Relaxed structures: LaNi on amorphous HfO2

The learned potential PET-MAD made the oxide and the electrode by melting and quenching. DFT then relaxed the atoms toward forces of 0.1 eV/Å.

A periodic stack of oxide and electrode (Hf42La26Ni25O84), relaxed in r2SCAN:
177
Lattice="10.5 0 0 0 10.5 0 0 0 25.5718" pbc="T T T"
O 9.897 9.91 0.13
Hf 4.667 0.151 0.174
O 8.097 2.747 0.314
Hf 3.439 5.639 0.278
O 6.63 9.631 0.616
Hf 6.388 6.831 0.773
O 0.564 2.064 0.986
O 10.263 7.597 1.276
O 5.145 5.53 1.584
O 4.165 9.383 1.62
O 2.85 4.175 1.664
O 10.489 4.572 1.711
O 2.841 6.775 1.871
O 8.33 0.404 2.032
O 7.995 6.24 2.031
O 5.425 1.116 2.109
O 1.387 9.665 2.148
Hf 9.967 9.422 2.167
Hf 1.36 3.155 2.558
O 6.07 7.8 2.619
Hf 6.294 9.79 2.647
Hf 9.947 6.227 2.717
Hf 2.901 8.567 2.946
Hf 3.799 5.298 3.25
O 2.371 1.553 3.468
O 8.726 8.283 3.48
Hf 4.362 1.48 3.753
Hf 8.469 1.561 3.787
O 10.248 2.713 3.816
O 4.591 3.451 3.813
Hf 7.224 6.745 3.914
O 0.769 7.35 3.884
O 9.933 10.485 3.987
O 4.755 9.918 4.093
O 7.399 3.134 4.223
O 1.997 4.479 4.165
O 3.57 7.092 4.281
O 7.262 0.009 4.408
O 8.902 5.566 4.384
O 5.625 5.659 4.564
O 2.145 9.496 4.773
Hf 1.061 0.7 4.959
Hf 9.157 3.816 5.484
O 6.965 8.039 5.479
Hf 8.848 9.291 5.463
O 5.258 1.57 5.638
Hf 5.788 3.752 5.574
Hf 1.133 7.937 5.744
O 9.101 1.778 5.836
O 1.751 2.17 6.136
Hf 5.829 9.868 6.082
Hf 4.331 6.66 6.163
Hf 1.965 4.24 6.261
O 9.705 7.649 6.297
O 3.974 4.446 6.351
O 0.241 9.938 6.383
O 7.565 4.104 6.643
O 2.218 6.434 6.584
O 4.325 8.63 6.579
O 0.023 4.505 6.737
O 7.768 10.012 6.965
La 7.55 6.361 7.549
La 3.742 1.451 7.775
La 7.393 1.796 7.956
Ni 5.252 8.146 8.243
La 0.427 1.437 8.436
La 4.489 4.834 8.946
La 8.882 8.922 9.051
Ni 5.346 10.434 9.236
La 0.189 5.037 9.295
Ni 2.429 3.327 9.436
La 3.131 8.246 9.817
Ni 6.43 6.955 9.947
Ni 4.959 2.324 10.062
Ni 9.14 2.621 10.172
Ni 2.928 0.914 10.294
Ni 1.006 9.748 10.474
Ni 7.022 1.228 10.555
Ni 9.195 0.26 10.654
Ni 8.694 6.653 10.722
Ni 0.582 7.243 10.883
La 7.482 4.28 11.139
Ni 2.45 5.492 11.088
Ni 4.895 6.014 11.564
La 6.242 8.913 11.602
Ni 4.872 0.553 11.69
La 0.997 1.623 11.934
Ni 2.851 9.901 12.278
La 4.039 3.399 12.399
La 9.996 8.688 12.774
La 7.7 1.312 13.037
La 0.01 4.82 13.003
La 2.899 7.196 13.375
La 6.879 6.194 13.96
Ni 1.426 10.426 14.157
Ni 10.156 1.661 14.479
Ni 8.298 3.281 14.634
Ni 2.696 4.65 14.718
Ni 7.529 8.993 14.775
La 4.492 10.196 14.819
Ni 0.792 6.141 15.136
Ni 9.093 7.248 15.229
Ni 4.683 5.813 15.464
La 1.732 2.438 15.916
Ni 3.564 7.952 16.121
La 0.726 8.906 16.082
La 5.573 3.25 16.244
La 8.472 0.488 16.273
La 9.365 4.813 16.553
La 6.298 7.75 17.153
La 2.63 5.686 17.415
O 5.611 2.631 18.568
O 7.981 0.201 18.705
La 3.181 9.145 18.74
Hf 6.034 0.685 19.038
O 10.009 5.15 18.965
O 5.574 9.179 19.115
Hf 3.684 2.904 19.291
O 7.25 6.949 19.266
O 4.338 6.953 19.539
Hf 0.523 3.549 19.708
O 2.316 4.667 19.69
Hf 9.659 0.123 19.769
O 4.019 0.786 19.825
O 9.671 2.101 20.213
Hf 8.928 6.343 20.177
O 2.023 2.232 20.314
O 1.155 10.136 20.308
O 4.768 4.259 20.535
O 9.451 8.53 20.54
Hf 5.938 7.786 20.608
O 8.092 4.531 20.751
O 6.441 1.53 20.857
Hf 3.435 5.824 20.96
Hf 6.505 3.566 21.228
Hf 0.947 8.329 21.267
Hf 2.643 0.703 21.432
O 6.54 9.463 21.641
O 9.195 0.295 21.8
O 0.353 3.67 21.83
O 7.563 7.105 21.854
O 2.788 9.218 21.949
O 9.957 6.212 22.003
O 2.006 6.781 22.13
O 4.646 7.149 22.149
Hf 9.436 2.27 22.382
Hf 8.477 8.94 22.53
O 4.253 1.687 22.564
O 2.909 4.444 22.598
Hf 6.069 0.599 22.739
O 7.318 2.343 22.91
O 6.478 4.687 22.913
O 0.017 8.75 23.03
O 1.669 1.314 23.146
Hf 0.989 5.186 23.052
Hf 8.28 5.87 23.387
O 9.049 3.949 23.647
Hf 3.492 8.077 23.587
Hf 3.129 2.864 23.831
O 7.659 10.283 23.793
O 4.687 9.742 23.934
O 9.841 1.601 24.328
O 8.545 7.721 24.25
Hf 6.569 3.537 24.602
O 1.385 3.744 24.578
O 10.203 5.822 24.629
O 2.127 6.637 24.602
O 1.893 9.209 24.777
O 6.041 1.458 24.891
O 4.531 3.915 24.882
Hf 0.199 7.852 24.885
Hf 1.122 0.597 25.022
O 4.731 7.092 25.073
O 7.246 5.401 25.19
O 3.043 1.332 25.404
Hf 8.074 0.678 25.528
Hf 9.998 3.587 25.484

A periodic stack of oxide and electrode (Hf42La26Ni25O84), relaxed in r2SCAN:
177
Lattice="10.5 0 0 0 10.5 0 0 0 25.5436" pbc="T T T"
Hf 5.259 3.041 0.231
O 9.291 7.86 0.245
O 6.504 9.174 0.18
O 4.519 1.111 0.385
O 7.186 2.145 0.496
O 0.904 5.671 0.92
Hf 2.369 7.263 0.884
O 3.658 8.873 0.912
O 9.157 10.465 1.102
O 6.934 6.822 1.642
O 3.862 3.148 1.68
O 9.778 3.251 1.701
O 2.267 0.676 1.829
Hf 0.188 1.299 1.765
O 6.061 4.218 1.759
O 4.035 6.473 1.847
Hf 5.396 8.251 1.753
Hf 9.689 8.568 2.096
O 1.272 8.159 2.328
Hf 7.659 3.073 2.427
O 5.498 10.142 2.488
Hf 4.106 1.208 2.596
Hf 10.498 4.921 2.736
O 9.438 6.637 2.766
Hf 4.304 4.744 2.888
O 7.997 8.846 3.109
O 6.167 1.895 3.183
O 2.189 4.811 3.227
O 0.08 10.23 3.156
O 8.631 1.428 3.286
O 8.318 4.6 3.533
O 0.764 2.277 3.659
Hf 7.401 6.554 3.711
Hf 7.05 0.069 3.778
O 5.661 7.929 3.812
Hf 1.728 9.252 4.057
O 3.756 2.612 4.159
O 5.654 5.274 4.335
O 3.396 10.44 4.271
Hf 9.988 1.163 4.822
Hf 2.025 3.416 4.815
O 0.419 7.782 4.848
O 0.296 4.814 4.912
O 2.946 7.824 4.915
O 8.473 10.361 5.386
O 5.827 10.495 5.394
O 8.024 7.281 5.454
Hf 4.672 8.642 5.515
O 0.678 10.186 5.628
Hf 1.567 6.386 5.825
O 9.191 2.572 5.93
Hf 4.156 1.284 5.998
O 3.045 4.847 5.952
Hf 9.447 8.62 5.969
O 2.246 2.019 6.318
O 5.413 2.845 6.323
Hf 9.315 4.531 6.541
Hf 5.335 4.899 6.494
O 5.21 7.118 6.659
O 7.325 4.88 6.9
O 3.817 9.918 7.011
La 7.54 1.253 7.321
O 1.983 7.181 7.568
La 1.435 10.435 7.944
La 7.303 7.235 8.059
Ni 4.924 2.725 8.268
La 2.324 3.729 8.303
Ni 9.286 9.23 8.421
Ni 9.929 3.117 8.628
La 0.088 6.657 8.967
La 3.785 7.363 9.006
Ni 9.171 0.979 9.397
Ni 4.829 5.091 9.388
La 4.745 0.132 9.591
La 7.213 4.072 9.615
Ni 7.34 9.612 9.667
Ni 0.95 1.591 9.965
Ni 0.02 9.884 10.453
Ni 2.394 5.561 10.798
Ni 2.411 10.398 10.979
La 0.008 3.754 11.223
La 3.644 2.939 11.291
Ni 4.558 5.831 11.724
La 6.722 7.323 11.731
La 7.752 0.755 11.795
Ni 8.611 5.529 11.909
La 0.261 7.954 11.948
Ni 4.238 0.763 12.474
La 3.672 8.749 13.175
La 0.733 0.69 13.284
Ni 9.209 3.549 13.337
La 6.315 4.328 13.755
Ni 5.949 1.461 13.936
La 2.264 5.46 13.907
Ni 4.952 6.808 14.061
Ni 8.373 1.381 14.158
Ni 0.939 3.13 14.382
Ni 0.783 8.445 14.551
La 9.165 6.543 14.667
La 3.63 1.951 15.047
Ni 9.306 9.765 15.022
La 6.692 9.598 15.633
Ni 6.586 6.406 15.709
Ni 4.087 5.171 15.817
Ni 6.936 1.707 16.156
La 9.17 3.036 16.161
Ni 1.169 7.383 16.559
La 3.735 7.727 17.005
La 0.617 10.372 17.094
Ni 8.26 5.449 17.173
La 5.747 3.897 17.315
La 1.528 4.699 17.618
La 8.929 7.8 18.003
O 9.707 1.648 18.238
O 7.015 9.52 18.201
Hf 7.834 0.932 18.606
O 1.912 2.555 18.797
O 4.799 2.28 18.927
O 4.691 7.433 19.25
O 4.263 9.977 19.443
Hf 3.269 1.145 19.585
O 7.568 2.906 19.576
Hf 8.132 4.85 19.554
O 1.359 0.213 19.734
O 10.301 4.275 19.804
O 5.783 4.783 19.764
O 2.358 5.514 19.819
O 7.359 7.067 19.834
Hf 5.906 8.996 19.794
Hf 0.272 2.228 19.912
O 9.888 7.364 20.312
Hf 4.181 5.974 20.437
O 6.811 0.51 20.478
Hf 5.604 2.938 20.646
Hf 0.227 9.317 20.759
O 9.642 0.839 21.029
Hf 0.687 5.905 20.993
O 1.717 7.856 21.195
O 3.889 1.898 21.337
O 1.208 2.338 21.738
O 9.026 5.355 21.705
Hf 8.065 7.268 21.661
O 4.352 4.32 21.828
O 6.279 8.536 21.768
O 9.044 9.059 21.989
Hf 7.949 0.927 22.161
O 6.794 2.687 22.298
O 4.057 6.943 22.293
O 6.658 5.722 22.42
O 1.676 4.983 22.484
Hf 2.811 3.099 22.74
O 0.898 9.816 22.797
O 9.148 2.532 23.068
Hf 8.003 4.206 23.125
Hf 2.351 7.991 23.119
O 0.289 7.041 23.227
Hf 0.404 1.453 23.478
Hf 4.941 5.502 23.543
O 6.618 0.173 23.589
Hf 5.74 8.838 23.681
O 2.612 1.353 23.769
O 7.901 7.829 23.765
O 3.796 9.32 23.765
O 9.112 0.207 23.989
Hf 9.911 8.74 23.978
O 1.031 3.335 24.236
O 4.051 3.824 24.346
Hf 0.727 5.253 24.43
O 2.632 6.411 24.536
O 9.108 5.234 24.578
O 6.569 4.572 24.663
O 5.597 7.03 24.74
O 1.446 8.711 25.037
Hf 2.76 0.078 25.341
Hf 7.615 6.546 25.317
Hf 7.604 0.31 25.431
O 0.778 0.9 25.423

A periodic stack of oxide and electrode (Hf42La26Ni25O84), relaxed in r2SCAN:
177
Lattice="10.5 0 0 0 10.5 0 0 0 25.7994" pbc="T T T"
Hf 8.024 7.002 0.062
O 6.109 0.853 0.178
Hf 2.388 10.452 0.227
O 0.546 0.856 0.307
Hf 0.606 4.542 0.351
O 7.449 2.997 0.818
Hf 5.695 9.474 1.019
O 7.014 5.596 1.13
O 9.527 5.992 1.062
O 1.566 6.148 1.257
O 4.61 2.838 1.413
O 9.958 3.262 1.389
O 4.137 6.002 1.373
O 2.225 3.748 1.594
O 7.156 8.031 1.666
O 9.52 9.401 1.745
O 3.982 0.142 1.863
Hf 9.856 1.095 1.896
Hf 0.453 7.922 1.872
Hf 6.301 1.882 2.037
O 1.75 9.465 1.996
Hf 8.331 4.357 2.167
O 4.715 8.29 2.406
Hf 5.788 6.462 2.487
O 6.769 10.433 2.519
Hf 3.073 1.986 2.621
O 1.044 1.299 2.827
Hf 2.786 5.328 2.896
O 8.167 2.308 3.14
O 6.448 4.407 3.17
O 2.198 7.416 3.319
Hf 8.188 9.112 3.448
Hf 3.226 9.251 3.38
O 9.864 7.572 3.627
O 9.42 0.268 3.838
O 5.189 1.938 3.763
O 9.044 4.921 3.99
O 3.327 3.572 4.077
O 4.485 5.88 4.082
O 6.743 7.513 4.155
O 1.302 5.349 4.268
O 3.007 0.717 4.353
Hf 5.369 3.961 4.836
Hf 0.752 0.534 4.854
O 0.862 2.583 4.902
O 1.592 9.208 5.043
Hf 8.309 6.607 5.113
Hf 1.158 7.218 5.146
O 4.524 9.116 5.092
Hf 8.283 1.709 5.165
O 7.214 10.411 5.19
Hf 5.265 0.556 5.255
Hf 10.461 4.31 5.424
O 6.446 2.392 5.848
O 6.513 5.468 5.808
Hf 5.108 7.193 5.788
Hf 2.64 2.67 6.028
O 10.11 6.263 6.169
O 2.919 7.041 6.189
O 9.689 0.69 6.276
O 8.984 3.274 6.326
O 4.187 3.952 6.585
O 4.07 1.218 6.698
O 1.387 4 6.931
La 8.248 9.362 7.315
La 3.04 9.462 7.315
Ni 5.565 7.766 8.076
La 10.3 2.173 8.193
La 7.45 5.422 8.156
La 5.521 2.444 8.296
La 2.923 5.457 8.262
Ni 5.515 10.014 8.987
Ni 7.883 0.512 9.362
Ni 3.857 8.257 9.693
Ni 5.213 6.181 9.777
Ni 7.705 2.893 10.044
Ni 1.687 3.308 10.259
La 0.393 7.556 10.327
Ni 10.036 10.061 10.302
La 2.559 0.684 10.43
Ni 9.937 4.209 10.362
Ni 5.914 1.273 10.608
La 6.979 8.797 10.774
Ni 3.074 6.507 11.167
La 4.191 3.872 11.509
Ni 1.196 5.21 11.619
La 9.347 1.726 11.656
La 7.904 5.137 11.91
Ni 5.404 6.693 12.064
Ni 9.441 8.854 12.383
Ni 0.924 10.34 12.459
La 3.569 8.829 12.637
Ni 2.699 1.427 13.108
La 5.944 1.369 13.393
La 0.476 7.013 13.844
La 0.809 3.48 13.893
Ni 6.39 4.244 14.229
La 7.201 7.535 14.299
Ni 8.214 2.574 14.482
Ni 3.927 3.082 14.649
La 4.037 5.723 14.585
La 9.708 10.427 14.641
Ni 8.618 4.873 14.83
Ni 3.373 8.38 15.294
Ni 5.536 9.668 15.317
La 3.017 0.58 15.54
Ni 7.284 0.781 15.815
Ni 0.164 5.293 15.972
Ni 7.721 8.94 16.399
La 6.25 3.258 16.724
La 2.151 3.827 17.471
La 8.699 6.247 17.451
La 1.521 7.521 17.464
La 5.144 8.194 17.543
La 8.387 10.466 18.323
O 3.728 4.015 19.197
O 3.058 7.886 19.323
O 0.077 7.098 19.387
O 0.795 3.174 19.477
O 5.712 6.544 19.497
O 0.124 10.183 19.573
O 6.264 3.045 19.762
O 8.811 5.077 19.83
O 5.269 9.429 19.802
Hf 3.635 5.992 19.931
Hf 6.868 4.934 20.149
Hf 0.354 5.142 20.069
O 8.204 8.722 20.086
O 8.834 1.528 20.329
Hf 0.375 1.491 20.437
O 2.667 0.976 20.743
Hf 10.167 8.529 20.738
Hf 3.381 9.292 20.75
Hf 4.1 2.901 20.831
Hf 6.441 8.086 20.775
O 2.131 5.565 21.192
Hf 7.182 2.021 21.357
O 4.891 4.734 21.481
O 5.247 1.561 21.618
O 1.515 8.842 21.643
O 4.452 7.701 21.665
O 7.095 6.296 21.792
O 0.081 4.221 21.985
O 7.47 3.86 22.103
O 10.025 6.922 22.183
O 0.579 1.516 22.422
O 2.902 3.13 22.52
O 6.614 9.003 22.57
O 9.605 9.537 22.59
O 3.814 9.916 22.701
Hf 2.604 1.026 22.889
Hf 9.061 5.241 22.881
O 7.413 1.031 23.093
Hf 1.729 4.868 23.083
Hf 5.876 5.152 23.279
O 2.156 6.929 23.623
Hf 4.928 8.493 23.577
Hf 0.644 8.33 23.664
Hf 8.092 9.68 23.864
O 1.434 10.265 24.059
O 8.963 3.115 24.208
O 4.787 6.545 24.207
Hf 10.327 1.642 24.333
O 0.048 5.377 24.323
O 7.604 5.754 24.289
O 5.557 3.484 24.351
O 3.481 1.247 24.703
O 9.284 8.162 24.721
Hf 7.169 2.237 24.794
O 1.25 3.01 24.783
O 2.707 4.897 24.986
O 6.602 8.657 25.055
O 8.696 0.649 25.196
O 3.959 8.842 25.455
Hf 3.43 3.023 25.629
Hf 2.981 6.855 25.571
O 1.325 8.207 25.668

A periodic stack of oxide and electrode (Hf42La26Ni25O84), relaxed in r2SCAN:
177
Lattice="10.5 0 0 0 10.5 0 0 0 26.4309" pbc="T T T"
O 4.729 0.717 0.163
O 9.392 0.67 0.155
Hf 5.689 4.758 0.193
O 8.898 8.767 0.219
Hf 3.134 2.081 0.301
O 1.161 1.695 0.504
Hf 3.403 7.448 0.538
Hf 7.349 7.514 0.745
O 9.28 6.312 1.067
O 7.079 0.167 1.191
O 8.841 3.239 1.202
O 5.384 8.162 1.267
O 1.687 6.584 1.36
O 4.173 5.806 1.497
O 3.069 9.158 1.496
O 6.88 5.715 1.845
O 0.586 9.812 1.767
O 2.72 3.353 1.937
Hf 5.057 10.126 1.855
Hf 7.19 2.183 2.036
O 5.522 3.484 1.985
Hf 9.081 9.856 2.085
O 3.404 1.032 2.316
Hf 8.885 4.928 2.457
O 7.794 8.336 2.578
Hf 2.374 5.152 2.702
O 0.263 4.288 3.019
O 8.657 1.054 3.06
Hf 2.078 10.198 3.104
O 5.82 1.252 3.282
Hf 5.322 5.417 3.297
Hf 4.091 2.76 3.485
O 7.683 3.568 3.479
O 4.508 9.58 3.779
O 1.025 1.15 4.007
O 3.467 6.302 4.075
O 9.674 9.267 4.055
O 8.668 5.957 4.196
Hf 0.594 2.992 4.504
Hf 7.789 7.86 4.507
O 2.486 3.864 4.587
O 5.917 7.046 4.702
O 2.125 8.943 4.703
O 5.475 4.028 4.774
O 0.799 6.505 4.802
Hf 4.043 8.049 5.045
O 7.256 9.701 4.996
Hf 8.88 0.51 5.066
O 3.917 1.557 5.203
Hf 5.499 0.327 5.273
O 9.298 2.538 5.295
Hf 7.321 3.405 5.548
Hf 0.435 8.466 5.804
O 7.135 1.448 5.862
Hf 2.223 5.485 5.994
Hf 9.688 5.784 6.019
O 8.987 7.689 6.147
O 0.526 4.186 6.249
O 4.862 9.293 6.434
O 10.139 10.308 6.419
O 3.428 6.999 6.647
O 7.997 4.869 6.712
O 0.687 6.665 7.205
La 3.644 2.197 7.523
La 5.489 5.636 7.466
Ni 6.452 1.718 7.729
Ni 3.138 4.815 8.528
La 10.322 0.047 8.754
La 2.224 7.808 8.787
La 5.555 9.379 8.789
La 0.579 4.279 8.908
Ni 5.332 1.372 9.73
Ni 1.74 1.87 9.765
Ni 4.69 6.222 9.771
Ni 7.735 0.544 9.86
La 7.459 3.399 9.939
Ni 3.336 0.146 9.967
Ni 9.834 1.965 10.506
Ni 2.09 5.611 10.749
La 8.591 7.691 11.004
La 3.962 3.521 11.18
Ni 6.344 5.837 11.349
Ni 0.886 7.635 11.342
Ni 1.043 3.439 11.481
Ni 9.038 0.099 11.859
La 3.74 7.583 11.923
La 1.433 0.192 11.965
La 6.2 0.397 12.266
Ni 0.25 5.563 12.387
Ni 6.541 3.681 12.567
Ni 6.333 7.701 12.977
La 9.206 2.644 13.185
Ni 5.058 5.484 13.346
Ni 8.257 9.043 13.449
La 7.947 5.875 14.124
La 2.058 4.52 14.182
La 0.392 7.951 14.211
Ni 10.012 0.126 14.261
La 5.47 3.229 15.093
La 4.639 7.489 15.343
Ni 10.196 4.892 15.442
La 2.514 0.389 15.553
La 7.805 9.781 15.767
Ni 8.132 3.382 15.883
Ni 1.401 6.496 16.286
Ni 2.856 2.593 16.582
Ni 4.906 9.604 16.824
La 10.21 2.16 16.947
La 8.746 5.269 17.671
La 2.543 4.819 17.816
La 4.928 1.308 18.195
La 2.344 8.467 18.248
Ni 1.637 2.119 18.718
La 6.025 7.914 18.851
O 9.033 1.387 19.039
O 0.559 8.959 19.771
O 8.054 4.388 19.905
Hf 0.133 0.439 19.992
O 6.012 2.414 20.141
O 1.677 5.928 20.309
O 3.938 0.772 20.402
Hf 8.018 2.458 20.375
O 3.689 8.195 20.41
O 3.545 4.152 20.52
O 6.243 9.476 20.63
O 5.836 6.159 20.654
Hf 3.826 6.136 20.794
Hf 0.177 7.242 20.831
O 8.554 7.612 20.75
Hf 1.213 3.773 20.985
O 8.902 10.467 21.202
Hf 4.403 2.524 21.418
Hf 7.723 5.775 21.405
O 9.954 2.722 21.482
Hf 4.39 9.707 21.501
O 9.84 5.492 21.644
O 0.787 0.507 21.946
O 2.422 2.526 22.033
Hf 7.633 9.052 22.002
O 7.57 1.882 22.337
O 0.842 7.834 22.498
O 3.654 6.516 22.81
Hf 9.514 1.085 22.852
O 7.227 7.185 22.878
O 4.314 0.974 23.014
O 7.797 4.567 23.046
O 5.007 3.543 23.133
O 1.363 4.603 23.067
O 5.652 9.139 23.108
O 2.953 9.482 23.083
Hf 2.169 1.006 23.382
Hf 9.906 4.747 23.617
O 8.524 9.937 23.696
Hf 2.285 7.692 23.806
Hf 6.822 2.942 23.919
Hf 3.206 4.443 24.249
O 9.143 2.71 24.329
Hf 5.812 7.232 24.285
O 0.351 0.717 24.44
O 9.841 6.488 24.435
O 6.465 0.976 24.675
O 2.396 2.609 24.698
Hf 4.729 10.258 24.686
O 4.846 5.586 24.888
O 4.046 8.224 25.121
O 2.316 6.093 25.233
O 2.719 0.198 25.363
O 6.499 8.813 25.504
O 1.243 8.321 25.59
Hf 7.836 10.285 25.56
O 0.199 4.452 25.727
O 6.951 6.256 25.704
O 6.828 3.334 25.898
O 4.024 3.708 26.049
Hf 10.055 2.632 26.185
Hf 0.302 6.459 26.173
Hf 0.88 10.235 26.167

A periodic stack of oxide and electrode (Hf42La26Ni25O84), relaxed in r2SCAN:
177
Lattice="10.5 0 0 0 10.5 0 0 0 25.3548" pbc="T T T"
Hf 5.821 4.188 0.03
Hf 2.132 4.875 0.067
Hf 1.183 1.531 0.197
Hf 0.07 8.748 0.486
O 9.704 2.356 0.664
O 7.888 5.394 0.674
Hf 7.776 1.403 0.797
O 5.758 2.404 1.058
O 0.131 4.847 1.071
O 1.196 10.263 1.186
O 6.292 0.024 1.419
O 1.578 7.769 1.425
O 8.992 10.128 1.416
O 3.886 9.704 1.662
O 6.981 7.595 1.774
O 2.502 5.418 1.885
O 1.382 2.501 2.026
O 5.658 4.907 1.971
O 9.739 7.537 2.061
Hf 9.982 3.328 2.526
O 7.988 2.675 2.623
Hf 7.406 5.732 2.694
Hf 0.829 6.165 2.691
Hf 2.244 9.25 2.75
Hf 8.353 8.828 2.772
O 3.956 1.605 2.878
Hf 5.424 3.12 2.983
Hf 5.227 10.434 3.162
O 9.28 5.125 3.29
O 1.525 0.314 3.842
Hf 2.392 2.502 3.791
O 1.133 4.249 3.936
O 6.892 9.61 3.946
O 1.403 7.684 4.023
O 6.137 1.566 4.091
O 7.7 7.088 4.24
O 3.879 9.181 4.161
O 6.717 4.382 4.323
O 9.868 2.332 4.352
O 4.03 3.701 4.391
O 9.616 9.267 4.461
Hf 7.768 2.425 4.945
Hf 0.083 0.592 5.276
O 1.611 2.134 5.637
Hf 8.402 5.897 5.715
O 8.457 0.699 5.818
Hf 0.398 7.949 5.809
Hf 7.76 9.268 5.809
Hf 0.285 3.843 5.933
O 0.06 5.917 5.929
O 8.799 3.915 6.035
Hf 4.018 8.239 5.956
Hf 5.203 4.367 6.058
O 4.572 6.323 6.301
O 5.862 8.919 6.353
O 6.465 2.764 6.517
O 8.879 7.737 6.602
O 2.173 7.789 6.738
O 0.439 9.813 6.761
O 3.902 3.75 7.371
La 2.436 1.969 7.918
La 2.599 5.659 7.958
La 6.519 7.193 8.231
La 5.578 0.131 8.301
La 7.825 3.398 8.453
Ni 0.554 3.479 8.659
La 9.271 10.126 8.846
La 2.286 9.137 9.054
Ni 0.381 1.243 9.787
Ni 5.779 5.547 9.927
Ni 3.54 6.652 10.089
Ni 5.198 8.337 10.095
La 9.671 5.621 10.2
Ni 6.901 1.682 10.347
Ni 1.734 5.098 10.532
Ni 7.327 9.58 10.564
Ni 2.823 1.106 10.676
Ni 1.125 7.442 10.689
Ni 1.315 2.877 11.059
La 4.28 3.708 11.056
Ni 9.502 8.535 11.127
Ni 7.23 4 11.27
La 5.241 0.114 11.994
La 8.96 1.816 12.093
La 6.738 6.866 12.068
La 1.009 10.189 12.24
La 3.257 7.296 12.685
Ni 8.032 9.514 12.824
La 0.963 4.39 13.212
Ni 8.545 5.049 13.496
Ni 4.472 5.203 13.731
La 9.671 7.534 13.677
La 6.503 3.398 14.156
Ni 6.212 9.066 14.253
La 2.944 1.687 14.392
Ni 3.825 9.395 14.482
Ni 0.193 1.079 14.95
Ni 9.395 3.01 14.978
Ni 5.433 0.712 15.094
Ni 1.466 6.004 15.201
Ni 3.487 7.144 15.49
Ni 3.424 4.492 15.638
La 8.003 0.1 15.716
La 6.318 6.728 15.655
Ni 1.236 3.536 15.86
La 1.136 9.28 16.183
La 9.537 5.351 16.541
La 4.566 9.348 17.147
La 4.462 2.499 17.353
La 0.564 2.104 17.881
O 7.279 5.867 17.878
La 3.022 5.961 17.873
O 0.49 6.373 18.487
O 0.336 9.992 18.752
O 6.495 2.343 18.943
O 9.131 4.045 18.914
Hf 7.29 7.694 18.914
O 5.288 7.805 19.055
O 4.778 4.381 19.193
O 2.574 8.498 19.197
O 2.671 2.094 19.307
Hf 7.088 4.308 19.304
O 7.334 9.991 19.371
O 4.331 10.412 19.447
Hf 0.608 8.041 19.634
O 9.103 8.224 19.697
Hf 2.246 0.13 19.819
Hf 0.161 4.886 19.837
Hf 5.925 0.888 20.195
Hf 3.317 3.697 20.349
O 2.421 5.642 20.334
O 7.188 6.16 20.396
Hf 9.139 10.221 20.387
Hf 4.189 8.467 20.636
O 10.251 1.444 20.66
O 0.802 9.539 21.125
O 4.756 2.255 21.281
O 7.275 3.83 21.317
O 0.223 6.758 21.326
O 7.5 0.88 21.598
O 0.756 4.056 21.58
O 5.527 9.573 21.694
O 4.962 6.807 21.929
O 2.375 1.382 22.172
O 2.771 7.854 22.154
O 8.929 9.285 22.163
Hf 0.442 2.216 22.346
Hf 6.627 5.651 22.253
Hf 1.898 5.841 22.329
O 3.172 4.187 22.362
Hf 1.894 9.777 22.834
Hf 7.257 2.448 22.938
O 7.334 7.609 22.915
Hf 9.532 7.383 22.973
Hf 7.089 9.716 22.986
O 9.237 2.927 23.129
Hf 3.912 2.49 23.251
O 5.752 3.861 23.283
O 8.338 5.586 23.486
O 5.475 1.192 23.707
Hf 4.282 7.562 23.679
O 0.544 0.643 23.817
O 0.338 5.716 23.835
O 0.643 8.434 23.861
O 2.867 6.282 24.198
O 3.441 9.365 24.152
O 7.833 0.629 24.282
O 1.107 3.293 24.405
O 5.603 6.144 24.504
O 5.876 8.856 24.586
Hf 9.487 4.285 24.687
O 8.909 8.088 24.828
O 3.126 1.342 24.924
O 7.566 3.169 24.905
O 3.825 3.833 25.054
Hf 7.208 7.176 25.17
Hf 4.688 0.04 25.317
